Relaxed point defects in Cu3POSe3 (Cm)

Each is one defect in a periodic cell, named by the atoms that it adds and removes. Nearby atoms may have rearranged, and its site needn't be the most stable one. Unless it was free, the lattice is the bulk crystal's, which may come from another functional.

As in place of one Se atom (AsCu18O6P6Se17, charge -1), loosely relaxed in r2SCAN:
48
Lattice="4.1979 7.4543 4.9436 8.124 3.7272 -4.9116 -8.3052 3.7272 -4.9543" pbc="T T T"
Cu -1.317 5.362 -7.052
Cu 2.83 5.867 -7.076
Cu 2.838 9.042 -7.095
Se -3.391 5.45 -5.879
Se 4.861 5.462 -5.905
Se 0.739 5.68 -5.885
Se 0.746 9.193 -5.885
Cu 3.946 7.446 -5.106
P 0.497 7.434 -4.455
P -3.569 3.716 -4.367
P 4.557 3.735 -4.42
P 4.55 11.166 -4.423
O -4.894 3.715 -3.574
O 3.346 3.701 -3.484
O -0.715 7.445 -3.532
O 7.479 7.455 -3.514
O 3.334 11.191 -3.493
Se 6.536 3.732 -3.269
Se 2.466 7.455 -3.312
Se 6.526 11.189 -3.27
As -1.636 3.723 -3.232
Cu -1.195 1.677 -2.197
Cu -1.173 5.759 -2.175
Cu 2.907 2.089 -2.108
Cu 2.897 5.373 -2.132
Cu 7.013 5.841 -2.12
Cu -1.228 9.095 -2.128
Cu 6.99 9.098 -2.118
Cu 2.862 9.552 -2.122
Se -3.26 5.698 -0.985
Se -3.328 9.21 -0.953
Se 0.825 1.972 -0.933
Se 0.835 5.504 -0.915
Se 4.929 5.696 -0.924
Se 4.904 9.216 -0.942
Se 0.79 9.439 -0.934
Se 9.014 9.418 -0.908
Cu -0.146 7.47 -0.162
Cu 4.017 3.708 -0.14
Cu 8.094 7.436 -0.146
Cu 3.956 11.182 -0.103
P 0.58 3.73 0.486
P 4.675 7.458 0.493
O 3.452 7.434 1.405
Se 2.534 3.716 1.648
Se 6.634 7.452 1.652
Cu 2.963 5.835 2.788
Cu 4.065 7.468 4.783

As in place of one Se atom (AsCu18O6P6Se17, charge +1), loosely relaxed in r2SCAN:
48
Lattice="4.1979 7.4543 4.9436 8.124 3.7272 -4.9116 -8.3052 3.7272 -4.9543" pbc="T T T"
Cu 2.808 5.814 -7.053
Cu 2.789 9.084 -7.06
Se -3.372 5.522 -5.854
Se 4.83 5.465 -5.867
Se 0.718 5.677 -5.882
Se 0.718 9.175 -5.881
Cu 3.966 7.438 -5.013
P -3.616 3.747 -4.424
P 4.574 3.708 -4.435
P 0.483 7.433 -4.436
P 4.574 11.181 -4.434
O -4.834 3.721 -3.506
O 3.344 3.704 -3.535
O 7.47 7.433 -3.478
O -0.731 7.453 -3.516
O 3.346 11.167 -3.525
Se -1.652 3.738 -3.28
Se 6.534 3.712 -3.289
Se 2.454 7.447 -3.255
Se 6.529 11.172 -3.276
Cu -1.212 1.621 -2.139
Cu 2.905 2.107 -2.111
Cu 2.905 5.378 -2.056
Cu -1.232 5.848 -2.135
Cu 6.964 5.868 -2.077
Cu -1.202 9.107 -2.111
Cu 6.988 9.087 -2.096
Cu 2.91 9.58 -2.136
Cu 2.876 12.805 -2.143
As 4.951 5.707 -0.996
Se -3.302 9.211 -0.954
Se 0.816 1.991 -0.938
Se 0.783 5.498 -0.925
Se -3.311 5.696 -0.948
Se 4.907 9.168 -0.925
Se 9.025 9.402 -0.919
Se 0.835 9.463 -0.929
Cu 3.907 3.792 -0.244
Cu -0.136 7.494 -0.169
Cu 8.143 7.428 -0.085
Cu 4 11.158 -0.145
P 0.559 3.728 0.509
P 4.66 7.402 0.521
O 3.451 7.475 1.462
Se 2.524 3.729 1.641
Se 6.64 7.456 1.678
Cu 2.976 5.832 2.785
Cu 4.109 7.46 4.809

As in place of one Se atom (AsCu18O6P6Se17, atomic moments summing to 0.8 μB), loosely relaxed in r2SCAN:
48
Lattice="4.1979 7.4543 4.9436 8.124 3.7272 -4.9116 -8.3052 3.7272 -4.9543" pbc="T T T"
Cu 2.81 5.825 -7.059
Cu 2.798 9.084 -7.067
Se -3.377 5.508 -5.863
Se 4.832 5.462 -5.874
Se 0.723 5.691 -5.883
Se 0.726 9.19 -5.882
Cu 3.93 7.432 -5.053
P -3.622 3.735 -4.445
P 4.583 3.707 -4.441
P 0.481 7.442 -4.446
P 4.581 11.178 -4.435
O -4.846 3.72 -3.534
O 3.353 3.702 -3.541
O -0.738 7.444 -3.529
O 7.46 7.446 -3.51
O 3.356 11.169 -3.523
Se -1.666 3.737 -3.288
Se 6.545 3.719 -3.294
Se 2.448 7.446 -3.27
Se 6.535 11.176 -3.274
Cu 2.907 2.117 -2.123
Cu 2.912 5.374 -2.066
Cu -1.229 5.852 -2.14
Cu 6.969 5.892 -2.089
Cu -1.212 9.101 -2.143
Cu 6.991 9.083 -2.099
Cu 2.909 9.556 -2.127
Cu 2.883 12.808 -2.147
As 4.952 5.699 -0.995
Se -3.298 9.195 -0.966
Se 0.813 1.983 -0.949
Se 0.785 5.491 -0.937
Se -3.306 5.693 -0.947
Se 4.913 9.195 -0.912
Se 0.819 9.445 -0.942
Se 9.036 9.407 -0.927
Cu 3.942 3.786 -0.206
Cu -0.133 7.484 -0.164
Cu 8.079 7.44 -0.137
Cu 4.011 11.177 -0.135
P 0.558 3.728 0.487
P 4.654 7.4 0.503
O 3.441 7.473 1.446
Se 2.511 3.726 1.638
Se 6.63 7.464 1.671
Cu 2.992 5.841 2.773
Cu 2.987 9.073 2.788
Cu 4.111 7.449 4.792

Si in place of one P atom (Cu18O6P5Se18Si, charge -1), loosely relaxed in r2SCAN:
48
Lattice="4.1979 7.4543 4.9436 8.124 3.7272 -4.9116 -8.3052 3.7272 -4.9543" pbc="T T T"
Cu -1.312 5.334 -7.052
Cu 2.811 5.907 -7.123
Cu 2.806 9.028 -7.115
Se -3.391 5.494 -5.877
Se 4.82 5.455 -5.897
Se 0.739 5.695 -5.88
Se 0.739 9.204 -5.858
Cu 3.93 7.427 -5.073
Si -3.661 3.73 -4.42
P 4.602 3.739 -4.431
P 0.488 7.439 -4.437
P 4.581 11.165 -4.437
O -4.953 3.738 -3.476
O 3.376 3.742 -3.52
O -0.726 7.435 -3.513
O 7.482 7.455 -3.504
O 3.354 11.166 -3.529
Se -1.648 3.727 -3.269
Se 6.559 3.73 -3.273
Se 2.454 7.449 -3.297
Se 6.521 11.187 -3.256
Cu -1.199 1.646 -2.117
Cu 2.904 2.129 -2.123
Cu 2.906 5.373 -2.132
Cu -1.196 5.803 -2.109
Cu 7.021 5.836 -2.115
Cu -1.224 9.101 -2.143
Cu 7 9.095 -2.112
Cu 2.863 9.565 -2.115
Se -3.304 5.689 -0.956
Se -3.314 9.201 -0.961
Se 0.834 1.976 -0.923
Se 0.836 5.489 -0.921
Se 4.936 5.71 -0.921
Se 4.91 9.209 -0.943
Se 0.789 9.414 -0.925
Se 9.03 9.424 -0.907
Cu -0.154 7.44 -0.152
Cu 4 3.746 -0.131
Cu 8.1 7.452 -0.129
Cu 3.99 11.185 -0.144
P 0.589 3.73 0.501
P 4.677 7.465 0.5
O 3.453 7.453 1.412
Se 2.533 3.723 1.676
Se 6.63 7.476 1.662
Cu 2.978 5.844 2.79
Cu 4.088 7.457 4.783

One interstitial H atom (Cu18HO6P6Se18, charge +1), loosely relaxed in r2SCAN:
49
Lattice="4.1979 7.4543 4.9436 8.124 3.7272 -4.9116 -8.3052 3.7272 -4.9543" pbc="T T T"
Cu 2.73 5.427 -6.675
Cu 2.706 9.533 -6.679
Se -3.356 5.495 -5.995
Se 0.588 9.19 -5.865
Se 4.878 5.49 -5.818
Se 0.607 5.654 -5.801
Cu 3.858 7.444 -5.071
P -3.532 3.712 -4.657
P 4.626 3.72 -4.41
P 0.452 7.445 -4.405
P 4.647 11.178 -4.382
H -5.706 3.724 -4.309
O -4.88 3.714 -3.782
O 3.392 3.712 -3.51
O -0.781 7.447 -3.499
O 7.481 7.465 -3.494
O 3.422 11.174 -3.467
Se 6.569 3.787 -3.256
Se 2.418 7.417 -3.27
Se 6.619 11.111 -3.252
Se -1.81 3.717 -3.227
Cu 2.913 12.844 -2.256
Cu 2.881 2.132 -2.16
Cu -1.255 5.87 -2.172
Cu 6.912 5.945 -2.154
Cu -1.222 9.088 -2.158
Cu 2.978 9.518 -2.178
Cu 2.875 5.321 -2.127
Cu 7.015 9.047 -2.044
Se 0.767 5.455 -0.99
Se 0.858 9.387 -1.048
Se 0.817 1.979 -0.942
Se -3.28 5.691 -0.893
Se 4.89 5.702 -0.928
Se -3.259 9.208 -0.915
Se 4.923 9.222 -0.883
Se 9.061 9.406 -0.864
Cu 4.017 3.692 -0.152
Cu -0.049 7.456 -0.134
Cu 8.072 7.461 -0.073
Cu 3.991 11.131 0.035
P 0.573 3.745 0.495
P 4.657 7.446 0.506
O 3.421 7.454 1.407
Se 2.552 3.819 1.634
Se 6.584 7.457 1.701
Cu 3.007 5.895 2.839
Cu 3.002 9.025 2.769
Cu 4.094 7.453 4.788

One interstitial H atom (Cu18HO6P6Se18, charge -1), loosely relaxed in r2SCAN:
49
Lattice="4.1979 7.4543 4.9436 8.124 3.7272 -4.9116 -8.3052 3.7272 -4.9543" pbc="T T T"
Cu 2.815 5.842 -7.08
Cu 2.81 9.109 -7.042
Se -3.38 5.475 -5.889
Se 4.832 5.468 -5.87
Se 0.728 5.713 -5.897
Se 0.727 9.241 -5.864
Cu 3.924 7.445 -5.075
P -3.619 3.718 -4.468
P 0.487 7.464 -4.461
P 4.593 3.7 -4.446
P 4.599 11.195 -4.438
O -4.838 3.72 -3.548
O 3.364 3.681 -3.547
O -0.73 7.444 -3.546
O 7.482 7.458 -3.501
O 3.363 11.191 -3.54
Se -1.667 3.732 -3.298
Se 6.546 3.738 -3.261
Se 2.438 7.444 -3.29
Se 6.563 11.169 -3.269
Cu 2.929 1.957 -2.201
Cu 2.91 5.306 -2.183
Cu -1.209 5.863 -2.194
Cu -1.205 9.297 -2.182
Cu 2.907 9.585 -2.178
Cu -1.188 1.678 -2.095
Cu 7 5.855 -2.117
Cu 6.999 9.088 -2.096
Cu 2.886 12.809 -2.149
Se 0.802 5.457 -0.977
Se -3.27 5.695 -0.951
Se 0.813 9.418 -0.963
Se 0.865 1.969 -0.935
Se 4.905 5.681 -0.947
Se -3.25 9.212 -0.947
Se 4.899 9.226 -0.938
Se 9.048 9.386 -0.896
H 2.85 7.436 -0.452
Cu 3.97 3.714 -0.181
Cu -0.12 7.445 -0.183
Cu 3.969 11.199 -0.178
Cu 8.02 7.454 -0.095
P 4.068 7.45 0.293
P 0.578 3.717 0.491
Se 2.544 3.736 1.648
Se 6.457 7.472 1.565
O 3.419 7.455 1.709
Cu 3.007 5.794 2.853
Cu 4.166 7.461 4.864

One interstitial H atom (Cu18HO6P6Se18, atomic moments summing to 0.7 μB), loosely relaxed in r2SCAN:
49
Lattice="4.1979 7.4543 4.9436 8.124 3.7272 -4.9116 -8.3052 3.7272 -4.9543" pbc="T T T"
Cu 2.746 5.442 -6.654
Cu 2.769 9.503 -6.658
Se -3.404 5.524 -6.029
Se 0.618 9.181 -5.885
Se 4.898 5.486 -5.807
Se 0.61 5.643 -5.8
Cu 3.832 7.429 -5.115
P -3.523 3.726 -4.68
P 4.623 3.719 -4.401
P 0.451 7.444 -4.42
H -5.695 3.71 -4.318
P 4.654 11.175 -4.348
O -4.869 3.713 -3.791
O 3.372 3.726 -3.524
O -0.799 7.445 -3.54
O 7.481 7.481 -3.454
O 3.425 11.175 -3.433
Se 6.577 3.794 -3.255
Se 2.426 7.417 -3.297
Se -1.803 3.708 -3.226
Se 6.666 11.119 -3.223
Cu 2.816 2.164 -2.174
Cu -1.268 5.863 -2.181
Cu -1.263 9.053 -2.19
Cu 2.959 9.509 -2.167
Cu 2.89 12.851 -2.219
Cu 2.835 5.31 -2.122
Cu 6.918 5.949 -2.142
Cu 7.053 9.064 -2.014
Se 0.825 9.389 -1.081
Se 0.784 1.959 -0.963
Se 0.744 5.498 -1.005
Se 4.872 5.71 -0.959
Se -3.245 9.232 -0.871
Se 4.925 9.223 -0.897
Se -3.23 5.655 -0.841
Se 9.096 9.392 -0.828
Cu 4.03 3.713 -0.128
Cu 8.042 7.444 -0.114
Cu -0.049 7.472 -0.135
Cu 4 11.122 0.046
P 0.575 3.759 0.527
P 4.655 7.441 0.488
O 3.412 7.446 1.375
Se 2.626 3.819 1.699
Se 6.585 7.445 1.669
Cu 2.997 9.005 2.752
Cu 3.037 5.898 2.856
Cu 4.05 7.463 4.756
